Relaxed point defects in CaGa2O4 (Pnma)

Each is one defect in a periodic cell, named by the atoms that it adds and removes. Nearby atoms may have rearranged, and its site needn't be the most stable one. Unless it was free, the lattice is the bulk crystal's, which may come from another functional.

Ca in place of one O atom (Ca17Ga32O63, charge -1, atomic moments summing to 0.8 μB), loosely relaxed in r2SCAN:
112
Lattice="-9.1143 -5.9678 0 9.1143 -5.9678 0 0 -5.9678 10.5643" pbc="T T T"
O 1.089 -9.717 0.26
O 1.081 -6.869 0.341
O -8.025 -6.697 0.261
O 1.082 -3.577 0.343
O 3.818 -9.683 0.752
O -5.296 -6.73 0.752
O 3.835 -6.668 0.926
O 3.835 -3.775 0.923
Ga -0.732 -9.699 1.127
Ga -0.703 -6.711 1.059
Ga 8.382 -6.712 1.128
Ga -3.979 -5.222 1.145
Ga -0.703 -3.729 1.061
Ga -3.99 -8.246 1.174
Ga 5.124 -8.164 1.172
Ga 5.178 -5.222 1.201
Ca 2.214 -11.19 1.648
O -2.694 -6.716 1.649
O -2.694 -3.727 1.649
O -2.672 -9.696 1.746
Ca -6.877 -8.181 1.674
Ca 2.237 -8.232 1.673
O 6.442 -6.715 1.745
Ca 2.247 -5.221 2.154
O -0.219 -11.189 2.318
O -0.245 -8.207 2.325
O -0.21 -5.221 2.29
O -0.245 -2.235 2.326
O -4.796 -8.195 3.023
O 4.319 -8.219 3.022
O -4.832 -5.223 2.964
O 4.357 -5.222 3.105
Ca -2.36 -5.222 3.548
O 1.865 -12.673 3.614
Ca -2.34 -11.19 3.649
O 1.865 -9.707 3.612
Ca -2.338 -8.196 3.603
Ca 6.775 -8.217 3.604
O 1.865 -6.736 3.705
O 1.865 -3.708 3.706
Ga 0.595 -11.189 4.125
Ga -8.532 -8.199 4.108
Ga 0.582 -8.212 4.106
Ga -5.257 -9.671 4.242
Ga 3.809 -9.715 4.187
Ga -5.305 -6.699 4.189
Ga 3.856 -6.743 4.241
Ga 0.478 -5.223 4.186
O -0.752 -12.679 4.502
O -0.752 -9.701 4.501
O -0.766 -6.703 4.517
O -0.766 -3.743 4.517
O 5.642 -9.722 4.943
O -3.472 -6.692 4.943
O -3.452 -9.695 5.054
O 5.662 -6.719 5.054
O 3.492 -11.191 5.545
O -5.603 -8.188 5.541
O 3.511 -8.226 5.541
O -5.6 -11.191 5.557
O 0.742 -14.187 6.024
O 0.744 -8.194 6.023
O 0.694 -11.19 6.084
O 0.746 -5.223 6.067
Ga 5.401 -11.191 6.282
Ga -3.764 -8.212 6.328
Ga 5.348 -8.201 6.329
Ga -0.673 -12.729 6.408
Ga -3.809 -11.19 6.423
Ga -0.671 -9.652 6.408
Ga 8.526 -9.697 6.466
Ga -0.586 -6.718 6.466
O -1.888 -14.208 6.878
Ca 2.309 -12.695 6.949
Ca -6.784 -9.707 6.9
Ca 2.31 -9.688 6.949
O -1.886 -8.174 6.877
Ca 2.332 -6.708 6.901
O -1.815 -5.223 6.938
O -1.891 -11.19 6.977
O 5.036 -12.686 7.452
O 5.03 -9.696 7.454
O -4.306 -12.702 7.57
O -4.305 -9.679 7.57
O -0.065 -12.909 8.215
O -0.064 -9.472 8.215
O 0.207 -15.694 8.288
O 0.209 -6.689 8.289
O 2.595 -14.326 8.764
O 2.598 -8.059 8.767
Ca -2.283 -12.714 8.949
O -6.432 -11.192 8.856
Ga 0.498 -11.191 8.853
Ca -2.283 -9.667 8.95
Ca 7.014 -9.709 8.926
Ca -2.1 -6.704 8.926
Ga 4.165 -12.651 9.137
Ga 4.165 -9.725 9.143
Ga -5.207 -12.693 9.369
Ga -5.208 -9.689 9.368
Ga 0.753 -14.201 9.49
Ga -8.343 -11.191 9.48
Ga 0.753 -8.183 9.492
O -3.834 -14.216 9.783
O -3.852 -11.191 9.777
O -3.835 -8.164 9.782
O 5.522 -11.188 9.87
O -1.05 -11.19 10.267
Ca 2.46 -11.192 10.321
O -1.094 -14.204 10.371
O 8.096 -11.191 10.37
O -1.094 -8.176 10.371

Ga in place of one O atom (Ca16Ga33O63, charge +1), loosely relaxed in r2SCAN:
112
Lattice="-9.1143 -5.9678 0 9.1143 -5.9678 0 0 -5.9678 10.5643" pbc="T T T"
O 1.115 -9.691 0.231
O -7.999 -6.724 0.232
O 1.225 -6.699 0.223
O 1.225 -3.745 0.225
O 3.839 -9.688 0.759
O -5.275 -6.725 0.759
O 3.915 -6.719 0.835
O 3.912 -3.73 0.831
Ga -0.703 -9.696 1.128
Ga -0.685 -6.699 1.057
Ga 8.411 -6.723 1.128
Ga -0.684 -3.749 1.056
Ga -3.921 -8.197 1.207
Ga 5.194 -8.219 1.208
Ga -3.951 -5.223 1.161
Ga 5.22 -5.225 1.214
Ca 2.232 -11.191 1.642
Ca -6.846 -8.202 1.646
Ca 2.268 -8.21 1.645
O -2.634 -9.688 1.734
O -2.661 -6.703 1.674
O 6.482 -6.728 1.735
O -2.66 -3.743 1.674
Ca 2.284 -5.222 1.834
O -0.196 -5.224 2.231
O -0.187 -11.192 2.292
O -0.175 -8.179 2.27
O -0.175 -2.269 2.27
O -4.771 -8.195 3.018
O 4.344 -8.22 3.019
O -4.797 -5.223 2.982
O 4.361 -5.223 3.037
O 1.873 -12.681 3.601
O 1.873 -9.7 3.601
O 1.887 -6.708 3.608
Ca -2.358 -5.223 3.617
O 1.886 -3.737 3.609
Ca -2.344 -11.191 3.653
Ca -2.342 -8.189 3.651
Ca 6.772 -8.225 3.653
Ga 0.604 -11.19 4.108
Ga -8.507 -8.225 4.073
Ga 0.608 -8.187 4.074
Ga 0.566 -5.222 4.109
Ga -5.28 -9.69 4.206
Ga 3.809 -9.712 4.182
Ga -5.305 -6.703 4.182
Ga 3.837 -6.724 4.207
O -0.751 -12.689 4.466
O -0.75 -9.693 4.465
O -0.749 -6.693 4.482
O -0.75 -3.753 4.484
O 5.608 -9.723 5.048
O -3.505 -6.691 5.047
O -3.476 -9.696 5.072
O 5.639 -6.719 5.073
O -5.63 -11.191 5.53
O 3.448 -11.191 5.527
O -5.635 -8.204 5.523
O 3.478 -8.209 5.524
O 0.724 -14.199 6.001
O 0.724 -8.183 6.001
O 0.737 -5.223 6.039
O 0.672 -11.191 6.085
Ga -0.707 -12.756 6.361
Ga -3.838 -11.191 6.397
Ga 5.307 -11.191 6.378
Ga 8.518 -9.717 6.435
Ga -0.707 -9.628 6.359
Ga -3.836 -8.183 6.377
Ga 5.277 -8.231 6.379
Ga -0.596 -6.698 6.433
O -1.934 -14.24 6.9
Ca 2.299 -12.715 6.87
Ca -6.785 -9.705 6.911
Ca 2.298 -9.668 6.869
O -1.933 -8.142 6.898
Ca 2.329 -6.709 6.911
O -1.892 -11.191 6.989
O -1.861 -5.223 6.981
O -4.347 -12.701 7.579
O 4.77 -12.652 7.582
O -4.346 -9.681 7.578
O 4.766 -9.731 7.583
O -0.056 -12.92 8.166
O -0.056 -9.462 8.166
O 0.25 -15.68 8.269
O 0.251 -6.703 8.269
O 2.685 -14.142 8.847
Ga 0.159 -11.191 8.775
O 2.686 -8.245 8.849
Ca -2.316 -12.732 8.912
O -6.428 -11.192 8.864
Ca -2.317 -9.651 8.911
Ca 7.004 -9.703 8.926
Ca -2.109 -6.712 8.925
Ga -5.181 -12.682 9.389
Ga 4.143 -12.686 9.431
Ga -5.181 -9.698 9.388
Ga 4.138 -9.691 9.431
Ga 0.771 -14.193 9.47
Ga -8.344 -11.192 9.47
Ga 0.77 -8.191 9.472
Ga 2.155 -11.194 9.675
O -3.78 -14.192 9.811
O -3.84 -11.191 9.782
O 5.466 -11.191 9.843
O -3.781 -8.189 9.811
O -1.098 -11.192 10.237
O -1.022 -14.157 10.358
O 8.102 -11.193 10.353
O -1.023 -8.228 10.358

Ga in place of one O atom (Ca16Ga33O63, charge +3), loosely relaxed in r2SCAN:
112
Lattice="-9.1143 -5.9678 0 9.1143 -5.9678 0 0 -5.9678 10.5643" pbc="T T T"
O 1.07 -9.699 0.242
O -8.044 -6.714 0.242
O 1.078 -6.719 0.234
O 1.078 -3.726 0.234
O 3.843 -9.699 0.79
O -5.271 -6.712 0.789
O 3.826 -6.709 0.766
O 3.827 -3.736 0.766
Ga -0.771 -9.684 1.066
Ga -3.931 -8.215 1.143
Ga 5.183 -8.197 1.144
Ga -0.73 -6.713 1.113
Ga 8.344 -6.732 1.066
Ga -0.729 -3.733 1.113
Ga -3.932 -5.222 1.162
Ga 5.141 -5.223 1.153
Ca 2.216 -11.19 1.59
Ca -6.891 -8.21 1.615
Ca 2.222 -8.202 1.615
Ca 2.218 -5.223 1.634
O -2.694 -9.699 1.679
O -2.679 -6.716 1.714
O 6.42 -6.714 1.679
O -2.679 -3.728 1.714
O -0.328 -11.192 2.218
O -0.22 -8.227 2.308
O -0.213 -5.223 2.303
O -0.219 -2.219 2.309
O -4.75 -8.272 2.963
O 4.364 -8.141 2.964
O -4.775 -5.221 3.038
O 4.297 -5.223 2.997
O 1.835 -12.594 3.624
Ca -2.529 -11.19 3.618
O 1.829 -9.79 3.621
Ca -2.311 -8.215 3.626
Ca 6.805 -8.199 3.626
O 1.877 -6.736 3.597
Ca -2.275 -5.223 3.617
O 1.877 -3.713 3.595
Ga 0.194 -11.193 3.968
Ga 4.048 -9.547 4.098
Ga -8.524 -8.239 4.115
Ga 0.588 -8.179 4.114
Ga -5.071 -6.866 4.096
Ga 0.612 -5.225 4.112
Ga -5.326 -9.727 4.198
Ga 3.789 -6.686 4.201
O -0.805 -12.681 4.548
O -0.807 -9.705 4.548
O -0.733 -6.722 4.536
O -0.733 -3.728 4.536
Ga 2.459 -11.188 4.878
O 5.658 -9.756 5.083
O -3.501 -9.682 5.06
O -3.459 -6.656 5.083
O 5.615 -6.731 5.061
O -5.633 -11.19 5.524
O -5.616 -8.169 5.49
O 3.499 -8.244 5.491
O 0.879 -11.19 5.948
O 0.749 -14.152 6.045
O 0.749 -8.231 6.045
O 0.761 -5.224 6.051
Ga -3.798 -11.188 6.398
Ga -3.803 -8.222 6.413
Ga 5.313 -8.188 6.414
Ga -0.616 -12.73 6.49
Ga 5.468 -11.19 6.465
Ga -0.617 -9.654 6.49
Ga 8.558 -9.701 6.477
Ga -0.556 -6.718 6.476
Ca -6.754 -9.716 6.932
Ca 2.36 -6.697 6.931
O -1.871 -14.193 6.987
O -1.812 -11.192 6.959
O -1.872 -8.189 6.987
O -1.815 -5.224 7.021
Ca 2.335 -12.794 7.121
Ca 2.335 -9.586 7.123
O 4.76 -12.652 7.531
O 4.761 -9.728 7.531
O -4.318 -12.677 7.572
O -4.318 -9.702 7.573
O 0.261 -15.654 8.276
O 0.245 -12.675 8.269
O 0.245 -9.705 8.27
O 0.262 -6.727 8.276
O 2.707 -14.188 8.909
Ca -2.205 -12.676 8.946
O -6.414 -11.19 8.882
O 2.694 -11.19 8.883
Ca -2.205 -9.705 8.946
Ca 6.931 -9.691 8.941
O 2.708 -8.192 8.91
Ca -2.184 -6.723 8.941
Ga -5.139 -12.672 9.4
Ga 3.994 -12.674 9.412
Ga -5.14 -9.705 9.401
Ga 3.997 -9.706 9.412
Ga 0.746 -14.183 9.489
Ga -8.362 -11.191 9.46
Ga 0.743 -11.19 9.491
Ga 0.747 -8.197 9.489
O -3.805 -14.18 9.776
O -3.804 -11.19 9.796
O 5.313 -11.191 9.776
O -3.805 -8.2 9.777
O -1.073 -14.164 10.342
O 8.047 -11.192 10.306
O -1.073 -8.219 10.342
O -1.066 -11.191 10.351

Ga in place of one O atom (Ca16Ga33O63, charge +5), loosely relaxed in r2SCAN:
112
Lattice="-9.1143 -5.9678 0 9.1143 -5.9678 0 0 -5.9678 10.5643" pbc="T T T"
O -7.986 -6.715 0.227
O 1.138 -3.714 0.198
O 1.134 -9.714 0.252
O 1.145 -6.761 0.376
O 3.887 -9.71 0.769
O -5.235 -6.723 0.771
O 3.869 -6.71 0.752
O 3.862 -3.757 0.763
Ga -0.692 -9.703 1.11
Ga -3.913 -8.234 1.127
Ga 5.193 -8.192 1.089
Ga -0.722 -6.724 1.149
Ga 8.437 -6.703 1.1
Ga -3.914 -5.235 1.128
Ga 5.201 -5.232 1.135
Ga -0.719 -3.728 1.084
Ca 2.27 -11.202 1.596
Ca -6.856 -8.22 1.611
Ca 2.287 -8.225 1.625
O 6.484 -6.717 1.633
O -2.644 -9.703 1.66
O -2.669 -6.712 1.694
Ca 2.301 -5.217 1.723
O -2.673 -3.741 1.654
O -0.154 -11.164 2.283
O -0.228 -8.217 2.328
O -0.222 -5.199 2.286
O -0.182 -2.248 2.259
O -4.712 -8.29 2.955
O 4.412 -8.124 2.958
O -4.84 -5.226 3.049
O 4.394 -5.25 3.012
Ca 6.786 -8.235 3.447
Ca -2.319 -11.149 3.55
O 1.953 -9.666 3.594
Ca -2.324 -8.192 3.61
O -7.168 -6.727 3.567
O 1.873 -6.681 3.558
Ca -2.353 -5.214 3.625
O 1.888 -3.729 3.599
Ga 0.693 -11.171 4.044
Ga 3.865 -9.579 4.003
Ga 0.651 -8.133 4.049
Ga -5.269 -6.847 4.002
Ga -8.472 -8.212 4.092
Ga 3.748 -6.694 4.126
Ga 0.56 -5.169 4.072
Ga -5.273 -9.734 4.159
O -0.674 -12.62 4.331
O -0.773 -6.674 4.533
O -0.799 -3.677 4.535
O -0.655 -9.732 4.552
O 5.48 -9.796 5.069
O -3.421 -9.712 5.08
O -3.621 -6.635 5.051
O 5.89 -6.78 5.157
O 3.499 -8.154 5.446
O -5.594 -11.229 5.473
O -5.639 -8.24 5.46
Ga -1.43 -12.99 5.936
O 1.339 -11.212 5.883
O 0.621 -14.084 6.047
O 0.793 -8.072 5.989
O 0.781 -5.151 6.014
Ga -0.703 -9.203 6.313
Ga -3.894 -11.183 6.376
Ga 5.193 -8.273 6.418
Ga -3.855 -8.201 6.365
Ga 5.497 -11.205 6.456
Ga 8.592 -9.653 6.49
Ga -0.522 -6.538 6.455
O -1.714 -11.339 6.935
Ca -6.767 -9.714 6.921
Ca 2.368 -6.656 6.94
Ca 2.441 -12.862 6.971
Ca 2.401 -9.541 6.956
O -1.957 -8.054 6.975
O -1.806 -5.182 7.024
O -1.998 -14.322 7.056
Ga 0.122 -11.396 7.228
O -4.317 -12.686 7.543
O 4.732 -12.646 7.507
O 4.676 -9.782 7.511
O -4.294 -9.708 7.547
O 0.174 -9.712 8.031
O 0.288 -15.652 8.288
O 0.275 -6.712 8.253
O 0.404 -12.661 8.448
O 2.734 -14.196 8.89
O -6.387 -11.19 8.861
O 2.685 -11.187 8.865
Ca -2.2 -9.7 8.949
O 2.695 -8.206 8.858
Ca -2.181 -12.731 8.995
Ca 6.955 -9.718 9.006
Ca -2.155 -6.714 8.972
Ga -5.122 -12.684 9.386
Ga 4.008 -12.677 9.387
Ga -5.12 -9.716 9.383
Ga 3.981 -9.727 9.398
Ga 0.83 -14.243 9.546
Ga -8.324 -11.19 9.468
Ga 0.808 -8.151 9.497
O -3.806 -14.201 9.748
O -3.782 -8.204 9.735
Ga 0.937 -11.274 9.762
O -3.769 -11.207 9.759
O 5.327 -11.198 9.752
O -0.979 -11.192 10.318
O 8.105 -11.198 10.342
O -0.999 -8.24 10.282
O -1.003 -14.168 10.356

Ga in place of one O atom (Ca16Ga33O63, charge -1), loosely relaxed in r2SCAN:
112
Lattice="-9.1143 -5.9678 0 9.1143 -5.9678 0 0 -5.9678 10.5643" pbc="T T T"
O 1.082 -9.709 0.252
O 1.072 -6.789 0.267
O -8.032 -6.704 0.254
O 1.071 -3.654 0.272
O 3.816 -9.703 0.769
O -5.298 -6.706 0.769
O 3.887 -6.736 0.89
O 3.889 -3.705 0.887
Ga -0.737 -9.704 1.118
Ga -0.722 -6.737 1.09
Ga 8.375 -6.709 1.121
Ga -0.724 -3.711 1.091
Ga -3.953 -8.207 1.215
Ga 5.161 -8.202 1.216
Ga -3.978 -5.222 1.173
Ga 5.173 -5.221 1.19
Ca -6.878 -8.198 1.647
Ca 2.236 -8.213 1.643
Ca 2.207 -5.222 1.64
Ca 2.207 -11.19 1.655
O -2.687 -6.708 1.691
O -2.688 -3.736 1.691
O -2.651 -9.685 1.754
O 6.463 -6.728 1.758
O -0.211 -11.191 2.312
O -0.228 -8.213 2.307
O -0.237 -5.224 2.258
O -0.229 -2.234 2.308
O -4.782 -8.183 3.025
O 4.332 -8.23 3.025
O -4.817 -5.223 2.993
O 4.345 -5.222 3.03
O 1.873 -12.681 3.611
Ca -2.34 -11.191 3.641
O 1.873 -9.702 3.611
Ca -2.33 -8.203 3.648
Ca 6.784 -8.213 3.649
O 1.876 -6.71 3.577
Ca -2.341 -5.224 3.615
O 1.876 -3.738 3.578
Ga 0.598 -11.191 4.128
Ga -8.514 -8.217 4.091
Ga 0.601 -8.199 4.091
Ga 0.588 -5.225 4.087
Ga -5.29 -9.7 4.173
Ga 3.819 -9.709 4.19
Ga -5.295 -6.707 4.192
Ga 3.825 -6.715 4.173
O -0.739 -12.68 4.509
O -0.738 -9.704 4.51
O -0.736 -6.706 4.494
O -0.737 -3.745 4.494
O -3.472 -9.7 5.042
O 5.634 -9.719 5
O -3.48 -6.699 5
O 5.642 -6.717 5.043
O -5.62 -11.192 5.511
O -5.617 -8.218 5.513
O 3.497 -8.198 5.513
O 3.481 -11.192 5.556
O 0.743 -14.2 6.022
O 0.745 -8.186 6.022
O 0.749 -5.226 6.024
O 0.725 -11.192 6.088
Ga -0.646 -12.712 6.422
Ga -3.815 -11.192 6.378
Ga 5.345 -11.192 6.367
Ga -0.644 -9.673 6.424
Ga 8.523 -9.712 6.444
Ga -3.79 -8.211 6.352
Ga 5.323 -8.209 6.352
Ga -0.589 -6.708 6.442
O -1.883 -14.201 6.894
Ca 2.332 -12.769 6.884
Ca -6.778 -9.727 6.899
Ca 2.33 -9.621 6.88
O -1.881 -8.185 6.894
Ca 2.339 -6.692 6.902
O -1.84 -5.226 6.943
O -1.89 -11.192 6.964
O 4.931 -12.709 7.523
O 4.923 -9.676 7.524
O -4.312 -12.681 7.562
O -4.312 -9.702 7.562
O -0.011 -12.835 8.24
O -0.008 -9.548 8.242
O 0.194 -15.693 8.274
O 0.202 -6.694 8.274
O 2.612 -14.377 8.782
O 2.622 -8.006 8.793
Ca -2.289 -12.717 8.903
O -6.444 -11.189 8.855
Ca -2.29 -9.666 8.904
Ca 6.958 -9.715 8.924
Ca -2.144 -6.704 8.919
Ga 0.356 -11.192 9.16
Ga 2.57 -11.194 9.18
Ga 4.117 -12.773 9.378
Ga -5.201 -12.642 9.38
Ga -5.205 -9.721 9.379
Ga 4.085 -9.576 9.375
Ga 0.757 -14.203 9.473
Ga -8.36 -11.191 9.471
Ga 0.757 -8.181 9.48
O -3.81 -14.153 9.813
O -3.847 -11.188 9.788
O -3.81 -8.226 9.813
O 5.509 -11.203 9.881
O -1.14 -11.192 10.306
O -1.091 -14.193 10.361
O 8.09 -11.192 10.361
O -1.091 -8.191 10.363

Ga in place of one O atom (Ca16Ga33O63, charge -3), loosely relaxed in r2SCAN:
112
Lattice="-9.1143 -5.9678 0 9.1143 -5.9678 0 0 -5.9678 10.5643" pbc="T T T"
O 1.086 -9.727 0.259
O 1.007 -6.935 0.347
O -8.029 -6.686 0.258
O 1.003 -3.51 0.344
O 3.82 -9.715 0.764
O -5.295 -6.704 0.763
O 3.924 -6.774 0.932
O 3.925 -3.678 0.943
Ga -0.74 -9.708 1.112
Ga -0.74 -6.76 1.107
Ga 8.375 -6.703 1.109
Ga -0.741 -3.685 1.105
Ga -3.932 -8.211 1.212
Ga 5.182 -8.208 1.211
Ga -3.977 -5.227 1.158
Ga 5.178 -5.225 1.212
Ca 2.191 -5.222 1.31
Ca 2.21 -11.192 1.653
Ca -6.862 -8.19 1.672
Ca 2.251 -8.225 1.679
O -2.682 -6.71 1.687
O -2.682 -3.736 1.686
O -2.631 -9.69 1.78
O 6.48 -6.72 1.77
O -0.236 -5.222 2.248
O -0.204 -11.189 2.314
O -0.264 -8.241 2.337
O -0.266 -2.201 2.335
O -4.75 -8.171 3.028
O 4.364 -8.241 3.026
O -4.791 -5.222 2.96
O 4.385 -5.225 3.041
O 1.885 -12.677 3.613
Ca -2.318 -11.189 3.645
O 1.885 -9.7 3.612
O 1.89 -6.723 3.565
Ca -2.315 -5.22 3.613
O 1.89 -3.72 3.562
Ca -2.316 -8.207 3.653
Ca 6.799 -8.202 3.651
Ga 0.642 -5.221 4.032
Ga 0.596 -11.187 4.12
Ga -8.513 -8.213 4.089
Ga 0.6 -8.196 4.093
Ga -5.282 -9.702 4.15
Ga 3.856 -9.709 4.172
Ga -5.258 -6.7 4.17
Ga 3.833 -6.71 4.153
O -0.731 -12.677 4.526
O -0.733 -9.7 4.527
O -0.721 -6.695 4.483
O -0.72 -3.746 4.479
O -3.452 -9.705 5.038
O 5.667 -9.715 4.978
O -3.448 -6.692 4.979
O 5.663 -6.706 5.039
O -5.608 -11.188 5.505
O 3.52 -11.186 5.481
O -5.589 -8.228 5.491
O 3.526 -8.182 5.491
O 0.754 -14.208 6.018
O 0.75 -8.169 6.02
O 0.776 -5.218 5.997
O 0.725 -11.188 6.057
Ga -3.763 -8.211 6.34
Ga 5.354 -8.199 6.34
Ga -3.8 -11.19 6.375
Ga 5.341 -11.191 6.38
Ga 8.544 -9.711 6.426
Ga -0.576 -6.699 6.432
Ga -0.61 -12.697 6.451
Ga -0.613 -9.681 6.451
Ca 2.36 -12.736 6.807
Ca 2.364 -9.625 6.824
O -1.848 -14.184 6.885
Ca -6.761 -9.717 6.895
O -1.853 -8.194 6.888
Ca 2.348 -6.69 6.89
O -1.812 -5.22 6.921
O -1.881 -11.19 6.976
O 4.994 -12.726 7.506
O 5.011 -9.656 7.507
O -4.297 -12.679 7.556
O -4.299 -9.704 7.556
O 0.208 -15.695 8.269
O 0.006 -12.828 8.272
O 0.001 -9.557 8.272
O 0.191 -6.68 8.271
O 2.614 -14.397 8.792
O -6.428 -11.195 8.846
O 2.589 -7.982 8.769
Ca -2.262 -12.71 8.911
Ga 2.615 -11.183 8.921
Ca -2.261 -9.667 8.912
Ca 6.97 -9.709 8.901
Ca -2.178 -6.692 8.912
Ga 0.482 -11.191 9.282
Ga 4.019 -12.794 9.418
Ga -5.2 -12.684 9.369
Ga -5.191 -9.734 9.373
Ga 4.104 -9.663 9.428
Ga 0.758 -14.207 9.48
Ga -8.35 -11.193 9.471
Ga 0.757 -8.174 9.473
O -3.816 -14.153 9.805
O -3.83 -11.196 9.781
O -3.822 -8.232 9.804
O 5.537 -11.159 9.913
O -1.125 -11.191 10.323
O -1.132 -14.223 10.356
O 8.097 -11.189 10.354
O -1.137 -8.155 10.353

Ga in place of one O atom (Ca16Ga33O63, charge +2, atomic moments summing to 0.8 μB), loosely relaxed in r2SCAN:
112
Lattice="-9.1143 -5.9678 0 9.1143 -5.9678 0 0 -5.9678 10.5643" pbc="T T T"
O 1.057 -9.699 0.24
O -8.056 -6.71 0.24
O 1.075 -6.719 0.232
O 1.076 -3.723 0.233
O 3.835 -9.69 0.79
O -5.279 -6.723 0.791
O 3.812 -6.712 0.771
O 3.813 -3.733 0.772
Ga -0.787 -9.684 1.063
Ga -0.74 -6.71 1.106
Ga 8.331 -6.728 1.065
Ga -0.74 -3.732 1.106
Ga -3.949 -8.212 1.159
Ga 5.165 -8.201 1.159
Ga -3.939 -5.222 1.186
Ga 5.131 -5.224 1.157
Ca 2.218 -11.189 1.583
Ca -6.904 -8.202 1.631
Ca 2.21 -8.208 1.628
Ca 2.211 -5.222 1.638
O -2.717 -9.693 1.672
O -2.68 -6.722 1.707
O 6.399 -6.721 1.671
O -2.68 -3.723 1.705
O -0.419 -11.188 2.216
O -0.258 -8.213 2.29
O -0.223 -5.222 2.295
O -0.26 -2.232 2.291
O -4.763 -8.258 2.996
O 4.352 -8.158 2.996
O -4.715 -5.222 3.023
O 4.299 -5.224 3.003
O 1.681 -12.586 3.494
O 1.695 -9.787 3.497
Ca -2.501 -11.191 3.616
Ca -2.313 -8.22 3.631
Ca 6.798 -8.195 3.631
O 1.87 -6.733 3.589
Ca -2.286 -5.222 3.619
O 1.868 -3.712 3.589
Ga 0.235 -11.19 3.941
Ga -8.538 -8.212 4.098
Ga 0.577 -8.198 4.099
Ga 0.607 -5.223 4.108
Ga -5.324 -9.733 4.212
Ga 4.028 -9.545 4.18
Ga -5.077 -6.873 4.181
Ga 3.792 -6.685 4.211
O -0.732 -6.718 4.529
O -0.732 -3.726 4.529
O -0.814 -12.673 4.551
O -0.81 -9.707 4.551
Ga 2.52 -11.198 4.845
O -3.477 -9.701 5.064
O 5.691 -9.736 5.11
O -3.419 -6.682 5.113
O 5.636 -6.716 5.065
O -5.622 -11.192 5.536
O 3.524 -8.141 5.549
O -5.587 -8.278 5.551
O 0.916 -11.192 5.942
O 0.757 -14.156 6.035
O 0.756 -8.226 6.036
O 0.76 -5.223 6.048
Ga -3.778 -11.192 6.397
Ga -3.784 -8.245 6.427
Ga 5.329 -8.174 6.424
Ga -0.589 -12.715 6.476
Ga 5.482 -11.19 6.466
Ga -0.592 -9.666 6.478
Ga 8.564 -9.692 6.467
Ga -0.551 -6.722 6.468
Ca -6.754 -9.729 6.941
Ca 2.361 -6.686 6.941
O -1.854 -14.184 7
O -1.79 -11.191 6.972
O -1.854 -8.197 7.001
O -1.802 -5.223 7.031
Ca 2.35 -12.798 7.077
Ca 2.35 -9.587 7.074
O 4.764 -12.653 7.532
O 4.764 -9.729 7.535
O -4.283 -12.666 7.596
O -4.283 -9.72 7.598
O 0.27 -15.653 8.272
O 0.263 -12.675 8.264
O 0.263 -9.703 8.264
O 0.271 -6.727 8.272
O 2.714 -14.189 8.902
Ca -2.203 -12.675 8.946
O -6.405 -11.191 8.891
O 2.7 -11.191 8.877
Ca -2.203 -9.706 8.946
Ca 6.925 -9.689 8.936
O 2.714 -8.193 8.901
Ca -2.189 -6.724 8.937
Ga -5.128 -12.673 9.409
Ga 3.99 -12.674 9.414
Ga -5.128 -9.707 9.409
Ga 3.99 -9.705 9.415
Ga 0.753 -14.179 9.481
Ga -8.365 -11.19 9.46
Ga 0.754 -11.189 9.479
Ga 0.754 -8.199 9.483
O -3.807 -14.184 9.785
O -3.799 -11.191 9.822
O 5.309 -11.191 9.78
O -3.807 -8.196 9.784
O -1.071 -14.167 10.326
O -1.059 -11.19 10.339
O 8.04 -11.191 10.284
O -1.07 -8.213 10.325
